Relaxed structures: MoSeS on PbI2

In the stack, the two sheets are strained by up to about 3% to share a cell.

The stack (I14Mo13Pb7S13Se13), relaxed in r2SCAN+rVV10:
60
Lattice="11.8811 0 0 -5.9405 10.2893 0 0 0 24.5352" pbc="T T F"
I 5.092 0.978 6.96
I 0.846 2.449 6.962
I 8.488 3.92 6.962
I 4.243 5.392 6.961
I 0 6.86 6.963
I -4.244 8.33 6.963
I 3.396 9.799 6.963
Pb 0 0.001 8.887
Pb 7.637 1.469 8.886
Pb 3.395 2.94 8.885
Pb -0.85 4.409 8.888
Pb 6.788 5.88 8.886
Pb 2.548 7.348 8.887
Pb -1.696 8.821 8.888
I 2.551 0.501 10.801
I 10.18 1.961 10.812
I 5.934 3.426 10.788
I 1.708 4.896 10.802
I -2.549 6.367 10.814
I 5.094 7.831 10.81
I 0.843 9.315 10.809
S 5.335 0.435 14.329
S 8.53 1.224 14.333
S -0.141 2.017 14.336
S 3.052 2.81 14.328
S -2.43 4.39 14.331
S 0.76 5.186 14.345
S 3.964 5.972 14.33
S 7.163 6.765 14.33
S -1.513 7.562 14.335
S 1.686 8.343 14.339
S 4.879 9.147 14.34
S -3.807 9.925 14.346
S 6.254 3.601 14.355
Mo 0.309 0.171 15.846
Mo 3.508 0.962 15.839
Mo 6.707 1.751 15.845
Mo 9.906 2.544 15.838
Mo 1.224 3.336 15.842
Mo 4.421 4.128 15.843
Mo 7.624 4.921 15.844
Mo -1.063 5.712 15.843
Mo 2.139 6.5 15.845
Mo 5.336 7.294 15.838
Mo -3.345 8.082 15.842
Mo -0.145 8.877 15.841
Mo 3.051 9.668 15.843
Se 5.335 0.433 17.515
Se 8.536 1.225 17.516
Se -0.148 2.019 17.516
Se 3.052 2.807 17.514
Se 6.251 3.601 17.521
Se -2.431 4.389 17.515
Se 0.765 5.182 17.518
Se 3.968 5.974 17.517
Se 7.163 6.767 17.516
Se -1.517 7.559 17.517
Se 1.681 8.348 17.518
Se 4.879 9.14 17.518
Se -3.801 9.93 17.517
